Relaxed structures from a DFT study of Si vacancy in Pt2Si (I4/mmm)

They can include metastable forms and reference structures, such as a clean host or a free molecule. Learned potentials proposed many of the starting structures, and made any amorphous part.

A periodic cell (Pt64Si31), relaxed in r2SCAN:
95
Lattice="0 0 -11.9184 -7.8876 7.8876 5.9592 7.8876 7.8876 -5.9592" pbc="T T T"
Pt 5.916 7.922 -16.341
Si 5.916 5.957 -14.9
Pt 5.916 7.923 -13.46
Pt 3.978 9.86 -13.459
Pt 1.956 3.934 -13.39
Pt 3.934 5.909 -13.424
Si 3.97 7.913 -11.979
Si -0.025 0.026 -11.862
Si -0.025 3.919 -11.862
Si 3.943 3.945 -11.92
Pt 3.954 5.933 -10.45
Pt 1.989 7.898 -10.45
Pt 5.916 7.897 -10.45
Pt 3.953 9.86 -10.45
Pt 1.989 11.822 -10.45
Pt -0.034 1.972 -10.382
Pt -1.972 3.91 -10.381
Pt 1.979 3.954 -10.417
Pt 0.01 5.923 -10.417
Pt -1.972 7.883 -10.423
Pt 0.005 9.86 -10.431
Pt -1.972 11.836 -10.423
Pt 0.01 13.797 -10.417
Si 1.931 1.972 -8.941
Si -1.972 5.875 -8.941
Si 1.995 5.939 -8.941
Si 5.916 5.933 -8.941
Si -1.972 9.86 -8.941
Si 1.988 9.86 -8.941
Pt -0.034 1.972 -7.5
Pt -1.972 3.91 -7.5
Pt 1.979 3.954 -7.464
Pt -3.953 5.923 -7.464
Pt 0.01 5.923 -7.464
Pt -1.972 7.883 -7.458
Pt -3.949 9.86 -7.45
Pt -1.972 11.836 -7.458
Pt 0.01 13.797 -7.465
Pt 3.954 5.933 -7.431
Pt -5.932 7.898 -7.431
Pt 1.989 7.898 -7.431
Pt 5.916 7.897 -7.431
Pt 0.005 9.86 -7.45
Pt 3.953 9.86 -7.431
Pt 1.989 11.822 -7.431
Si -0.025 0.026 -6.019
Si -3.918 3.919 -6.019
Si -0.025 3.919 -6.019
Si 3.943 3.945 -5.961
Si -3.945 7.887 -5.961
Si 0.001 7.887 -5.961
Si 0.001 11.833 -5.961
Si 3.969 7.914 -5.903
Pt -0.009 1.972 -4.491
Pt -1.972 3.935 -4.491
Pt 1.955 3.934 -4.491
Pt -3.934 5.899 -4.491
Pt -0.01 5.899 -4.491
Pt 3.934 5.909 -4.458
Pt -5.908 7.878 -4.458
Pt -1.972 7.883 -4.472
Pt 1.965 7.878 -4.458
Pt -3.948 9.86 -4.464
Pt 0.005 9.86 -4.464
Pt -1.972 11.837 -4.472
Pt 1.965 11.841 -4.458
Pt -0.01 13.82 -4.491
Pt 3.978 9.86 -4.422
Si -1.972 1.972 -2.981
Si 1.956 1.972 -2.982
Si -5.892 5.893 -2.982
Si -1.972 5.9 -2.981
Si 1.949 5.893 -2.982
Si -1.972 9.86 -2.982
Si 2.013 9.86 -2.982
Pt -0.009 1.972 -1.472
Pt -1.972 3.935 -1.472
Pt -3.934 5.899 -1.472
Pt -0.01 5.899 -1.472
Pt -5.909 7.878 -1.505
Pt -1.972 7.883 -1.491
Pt 1.965 7.878 -1.505
Pt -3.948 9.86 -1.499
Pt 0.005 9.86 -1.499
Pt -1.972 11.837 -1.491
Pt 1.965 11.841 -1.505
Pt -0.01 13.82 -1.472
Si -3.945 7.887 -0.002
Si 0.001 7.887 -0.002
Si 0.001 11.833 -0.002
Si -3.918 3.919 0.056
Pt -3.953 5.923 1.502
Pt -5.932 7.898 1.468
Pt -3.949 9.86 1.487
Si -5.939 5.939 2.978

A periodic cell (Pt64Si31), relaxed in r2SCAN:
95
Lattice="0 0 -11.9184 -7.8876 7.8876 5.9592 7.8876 7.8876 -5.9592" pbc="T T T"
Pt 5.932 7.917 -16.349
Si 5.908 5.956 -14.9
Pt 5.932 7.917 -13.451
Pt 1.976 3.923 -13.391
Pt 3.943 5.903 -13.423
Pt 3.992 9.873 -13.448
Si 3.979 7.911 -11.987
Si 3.919 11.797 -11.926
Si 0.001 15.725 -11.884
Pt 3.963 5.921 -10.471
Pt 1.982 7.887 -10.472
Pt 0.001 1.941 -10.447
Pt -1.98 3.948 -10.407
Pt 1.981 3.949 -10.407
Pt 0.001 5.926 -10.401
Pt 5.918 7.884 -10.45
Pt 3.95 9.841 -10.437
Pt 0.001 9.85 -10.437
Pt -1.975 11.819 -10.421
Pt 1.976 11.819 -10.421
Pt 0.001 13.776 -10.407
Si 0.001 3.756 -8.941
Si 5.909 5.929 -8.941
Si -2.058 5.967 -8.941
Si 2.059 5.968 -8.941
Si -1.975 9.831 -8.941
Si 1.976 9.831 -8.941
Si 5.922 9.849 -8.941
Pt -1.98 3.948 -7.475
Pt 1.981 3.949 -7.475
Pt 0 5.926 -7.48
Pt -1.975 11.819 -7.461
Pt 1.976 11.819 -7.461
Pt 0.001 13.775 -7.474
Pt 0.001 1.94 -7.435
Pt -3.962 5.92 -7.41
Pt 3.963 5.921 -7.41
Pt -5.917 7.884 -7.431
Pt -1.981 7.887 -7.41
Pt 1.982 7.887 -7.409
Pt 5.918 7.884 -7.431
Pt -3.948 9.841 -7.444
Pt 3.95 9.841 -7.444
Pt 0 9.85 -7.445
Si 0.001 3.904 -5.952
Si -3.918 11.797 -5.955
Si 0 11.819 -5.962
Si 3.919 11.797 -5.955
Si 0 15.725 -5.997
Si -3.978 7.911 -5.894
Si 0.001 7.903 -5.929
Si 3.979 7.912 -5.894
Pt 0.001 1.944 -4.479
Pt -1.975 3.923 -4.491
Pt 1.976 3.923 -4.491
Pt -3.941 5.902 -4.458
Pt 0.001 5.898 -4.492
Pt 3.942 5.903 -4.458
Pt -1.963 11.835 -4.464
Pt 1.964 11.835 -4.464
Pt 0.001 13.804 -4.478
Pt -5.93 7.917 -4.43
Pt -1.978 7.881 -4.447
Pt 1.979 7.881 -4.447
Pt -3.991 9.873 -4.433
Pt 0.001 9.859 -4.443
Pt 3.992 9.873 -4.433
Si -1.958 5.885 -2.982
Si 1.959 5.885 -2.982
Si -5.907 5.956 -2.982
Si -2.031 9.864 -2.982
Si 2.032 9.864 -2.981
Pt 0.001 1.944 -1.484
Pt -1.975 3.923 -1.473
Pt -3.941 5.902 -1.505
Pt 0.001 5.898 -1.471
Pt -5.93 7.916 -1.532
Pt -1.978 7.881 -1.516
Pt 1.979 7.881 -1.516
Pt -3.991 9.873 -1.53
Pt 0.001 9.859 -1.52
Pt -1.963 11.835 -1.499
Pt 1.964 11.835 -1.499
Pt 0.001 13.804 -1.485
Si -3.978 7.911 -0.069
Si 0.001 3.904 -0.012
Si 0.001 7.904 -0.034
Si -3.918 11.797 -0.008
Si 0.001 11.819 -0.001
Pt -3.962 5.92 1.447
Pt -1.981 7.887 1.446
Pt -5.917 7.884 1.468
Pt -3.948 9.841 1.481
Si -5.908 5.928 2.978
Si -5.92 9.849 2.978

A periodic cell (Pt64Si31), relaxed in r2SCAN:
95
Lattice="0 0 -11.9184 -7.8876 7.8876 5.9592 7.8876 7.8876 -5.9592" pbc="T T T"
Si 5.896 9.787 -14.974
Si 5.915 5.915 -14.909
Pt 3.961 5.915 -13.357
Pt 5.921 7.872 -13.412
Pt 3.895 9.778 -13.45
Pt 1.94 3.966 -13.35
Pt 1.94 7.863 -13.35
Si 3.936 3.942 -11.89
Si 3.936 7.888 -11.889
Si -0.024 3.957 -11.835
Si -0.024 7.872 -11.835
Pt 2 11.843 -10.461
Pt 0.017 13.802 -10.45
Pt 0.011 1.94 -10.429
Pt 1.967 3.931 -10.388
Pt -1.976 3.954 -10.423
Pt -0.034 5.915 -10.36
Pt 3.922 5.915 -10.386
Pt -1.976 7.875 -10.423
Pt 1.967 7.898 -10.388
Pt 5.919 7.889 -10.424
Pt 0.011 9.889 -10.429
Pt 3.955 9.873 -10.443
Si -1.991 9.93 -9.015
Si 1.854 5.915 -8.894
Si 1.993 9.891 -8.938
Pt -2.071 3.808 -7.63
Pt -2.071 8.021 -7.63
Pt 0.001 1.954 -7.486
Pt 1.948 3.953 -7.486
Pt -3.872 5.915 -7.515
Pt 3.915 5.915 -7.471
Pt 1.948 7.877 -7.486
Pt 5.909 7.886 -7.462
Pt -3.993 9.939 -7.49
Pt 0.001 9.875 -7.486
Pt -1.966 11.845 -7.453
Pt 0.014 13.802 -7.456
Pt 3.962 9.885 -7.444
Pt 1.986 11.84 -7.436
Pt -1.237 5.915 -6.391
Si 0.009 3.947 -6.057
Si 0.009 7.882 -6.057
Si -3.9 3.933 -6.028
Si 3.905 3.947 -5.99
Si -3.9 7.897 -6.028
Si 3.905 7.883 -5.99
Si 0.004 11.832 -5.961
Pt -0.008 1.99 -4.504
Pt 1.943 3.965 -4.493
Pt -3.925 5.915 -4.492
Pt 3.928 5.915 -4.49
Pt -5.888 7.874 -4.502
Pt 1.943 7.864 -4.493
Pt 5.909 7.857 -4.519
Pt -3.933 9.844 -4.484
Pt -0.008 9.839 -4.504
Pt 3.917 9.831 -4.493
Pt -1.969 11.828 -4.465
Pt 1.967 11.816 -4.455
Pt 0.013 13.802 -4.46
Pt -1.958 3.954 -4.441
Pt -1.958 7.875 -4.441
Pt 0.042 5.915 -4.125
Si -1.963 1.989 -2.981
Si 1.938 2.017 -2.991
Si -5.892 5.915 -2.995
Si -5.895 9.826 -2.978
Si -1.963 9.84 -2.981
Si 1.938 9.812 -2.991
Si -1.97 13.802 -2.983
Si -2.018 5.915 -2.901
Si 2.051 5.915 -2.903
Pt -0.007 1.983 -1.472
Pt -5.902 7.877 -1.477
Pt -3.926 9.832 -1.485
Pt -0.007 9.846 -1.472
Pt -1.979 11.831 -1.503
Pt 1.986 11.815 -1.515
Pt 0.016 13.802 -1.513
Pt -1.967 3.952 -1.448
Pt -3.953 5.915 -1.445
Pt -0.009 5.915 -1.37
Pt -1.967 7.877 -1.448
Si -7.884 7.885 -0.002
Si 0.02 11.838 -0.024
Si -3.934 3.96 0.052
Si -3.934 7.869 0.052
Pt -1.978 11.86 1.441
Pt -3.901 5.915 1.528
Pt -5.921 7.9 1.504
Pt -3.97 9.886 1.466
Si -5.853 5.915 2.977
Pt -5.902 7.902 4.444
Si -7.868 7.879 5.936

A periodic cell (Pt64Si31), relaxed in r2SCAN:
95
Lattice="0 0 -11.9184 -7.8876 7.8876 5.9592 7.8876 7.8876 -5.9592" pbc="T T T"
Si 5.915 9.741 -14.964
Pt 1.942 3.96 -13.376
Pt 3.962 5.905 -13.385
Pt 1.936 7.848 -13.379
Pt 5.92 7.867 -13.4
Pt 3.875 9.773 -13.436
Pt 1.99 11.814 -13.417
Si -0.017 3.933 -11.871
Si -0.041 7.898 -11.855
Si 3.932 7.887 -11.909
Si 0.023 11.837 -11.934
Pt 0.016 1.934 -10.452
Pt 1.994 3.909 -10.444
Pt 3.952 5.905 -10.432
Pt -1.962 7.857 -10.406
Pt 1.969 7.899 -10.421
Pt 5.915 7.885 -10.437
Pt 0.015 9.884 -10.419
Pt 3.953 9.868 -10.441
Pt 2.001 11.844 -10.446
Pt 0.017 13.8 -10.444
Pt -0.003 5.873 -10.329
Si 2.024 5.943 -8.954
Si -1.982 9.898 -9.002
Si 1.991 9.874 -8.931
Si -1.958 13.801 -8.949
Si -0.2 5.01 -8.103
Pt -2.136 3.782 -7.678
Pt -2.083 8.028 -7.563
Pt -0.017 1.986 -7.461
Pt 1.89 3.983 -7.51
Pt -3.921 5.936 -7.493
Pt 1.955 7.87 -7.467
Pt 5.918 7.888 -7.476
Pt -4.001 9.932 -7.516
Pt 0.008 9.852 -7.462
Pt 3.969 9.878 -7.458
Pt -1.955 11.833 -7.463
Pt 3.94 5.914 -7.442
Pt 1.985 11.833 -7.437
Pt 0.016 13.807 -7.439
Pt -1.309 5.877 -6.319
Si 0 0.057 -5.955
Si -3.877 3.946 -5.976
Si 3.869 3.954 -5.953
Si 0.006 7.841 -6.014
Si -3.942 7.914 -6.005
Si 3.915 7.894 -5.984
Si -3.931 11.806 -5.961
Si 0.007 11.82 -5.959
Pt -0.013 2.023 -4.52
Pt 1.926 3.965 -4.499
Pt -3.93 5.931 -4.486
Pt 3.94 5.922 -4.483
Pt -5.901 7.881 -4.477
Pt 1.953 7.869 -4.48
Pt 5.921 7.853 -4.527
Pt -3.941 9.845 -4.463
Pt -0.013 9.833 -4.489
Pt 3.932 9.835 -4.488
Pt -1.965 11.822 -4.468
Pt 1.965 11.811 -4.453
Pt 0.013 13.807 -4.475
Pt -1.949 3.966 -4.407
Pt -1.973 7.887 -4.431
Pt 0.044 5.92 -4.119
Si -1.946 1.983 -3.012
Si 1.918 2.029 -3.039
Si -5.902 5.921 -2.981
Si -5.927 9.846 -2.952
Si 1.94 9.818 -2.988
Si -1.984 9.856 -2.963
Si -1.962 13.797 -2.986
Si -2.009 5.906 -2.908
Si 2.046 5.885 -2.929
Pt -0.008 1.983 -1.499
Pt -3.957 5.919 -1.454
Pt -5.909 7.893 -1.458
Pt -1.992 7.892 -1.456
Pt -0.009 9.848 -1.475
Pt -3.961 9.875 -1.454
Pt -1.979 11.834 -1.485
Pt 0.02 13.798 -1.519
Pt -1.973 3.946 -1.443
Pt -0.017 5.923 -1.329
Si -3.946 3.96 0.043
Si -3.928 7.865 0.059
Pt -1.977 3.929 1.462
Pt -3.902 5.905 1.527
Pt -5.918 7.896 1.492
Pt -3.96 9.871 1.469
Pt -1.977 11.847 1.453
Si -5.864 5.91 2.969
Pt -5.917 7.914 4.424
Si -7.86 7.874 5.923

A periodic cell (Pt64Si31), relaxed in r2SCAN:
95
Lattice="0 0 -11.9184 -7.8876 7.8876 5.9592 7.8876 7.8876 -5.9592" pbc="T T T"
Pt 5.907 7.909 -16.371
Si 5.909 5.918 -14.926
Pt 5.859 7.852 -13.501
Pt 3.895 9.809 -13.504
Pt 1.955 3.928 -13.391
Pt 3.906 5.874 -13.434
Si 3.935 7.888 -11.99
Si 3.918 3.931 -11.887
Si -0.022 7.872 -11.888
Si 0.011 11.825 -11.922
Si -0.023 15.738 -11.897
Pt -0.029 1.95 -10.549
Pt 2.006 11.827 -10.479
Pt 1.962 3.955 -10.387
Pt 0.002 5.917 -10.388
Pt 3.947 5.938 -10.45
Pt -1.983 7.85 -10.377
Pt 1.984 7.901 -10.449
Pt 5.911 7.91 -10.443
Pt -0.001 9.854 -10.427
Pt 3.957 9.865 -10.444
Pt -1.972 11.822 -10.424
Pt 0.006 13.785 -10.418
Si 5.924 5.939 -8.961
Si 1.986 9.878 -8.962
Si 2.017 5.97 -8.923
Si -1.979 9.839 -8.931
Si 5.892 9.845 -8.882
Si 1.724 2 -8.836
Si -1.955 5.684 -8.838
Pt -0.411 3.532 -8.437
Pt -0.005 9.866 -7.455
Pt 1.959 11.839 -7.455
Pt -0.01 13.818 -7.459
Pt 2.039 4.002 -7.408
Pt -3.908 5.864 -7.447
Pt 0.045 5.99 -7.411
Pt 3.984 5.957 -7.424
Pt -5.923 7.875 -7.427
Pt -1.984 7.863 -7.449
Pt 2.002 7.936 -7.425
Pt 5.919 7.893 -7.434
Pt -3.945 9.846 -7.417
Pt 3.939 9.873 -7.434
Pt -1.987 11.828 -7.447
Pt -1.641 2.323 -6.396
Si -0.067 0.172 -6.08
Si -3.776 3.885 -6.084
Si 0.009 3.963 -5.972
Si -0.016 11.851 -5.963
Si -3.957 7.874 -5.944
Si -0.009 7.915 -5.947
Si 3.966 7.919 -5.909
Si 3.898 11.818 -5.936
Pt 1.958 3.934 -4.464
Pt -3.955 5.91 -4.49
Pt -0.02 5.912 -4.465
Pt 3.926 5.911 -4.461
Pt -1.989 7.895 -4.465
Pt 1.957 7.88 -4.462
Pt -0.02 9.869 -4.466
Pt 3.956 9.861 -4.454
Pt -1.988 11.841 -4.468
Pt 1.944 11.847 -4.459
Pt -0.014 13.846 -4.519
Pt -5.926 7.89 -4.441
Pt -3.992 9.858 -4.418
Pt 0.025 1.962 -4.307
Pt -1.991 3.98 -4.301
Si -5.911 5.919 -2.982
Si 1.94 5.894 -2.981
Si -2.003 9.863 -2.973
Si 1.962 9.862 -3.009
Si -2.001 5.962 -2.946
Pt -0.003 1.96 -1.475
Pt -1.994 3.951 -1.472
Pt -3.966 5.919 -1.467
Pt -0.026 5.909 -1.472
Pt -5.977 7.934 -1.488
Pt -1.996 7.897 -1.458
Pt 1.919 7.859 -1.516
Pt -3.979 9.858 -1.49
Pt -0.014 9.854 -1.488
Pt -1.975 11.836 -1.495
Pt 1.977 11.831 -1.499
Pt -0.002 13.799 -1.496
Si -0.004 3.951 0.001
Si -3.968 7.885 0.015
Si -3.925 11.832 0.014
Pt -2.003 3.925 1.375
Pt -3.951 5.915 1.518
Pt -5.931 7.885 1.47
Pt -3.946 9.853 1.495
Si -5.922 5.93 2.978
Si -5.881 9.841 3.012
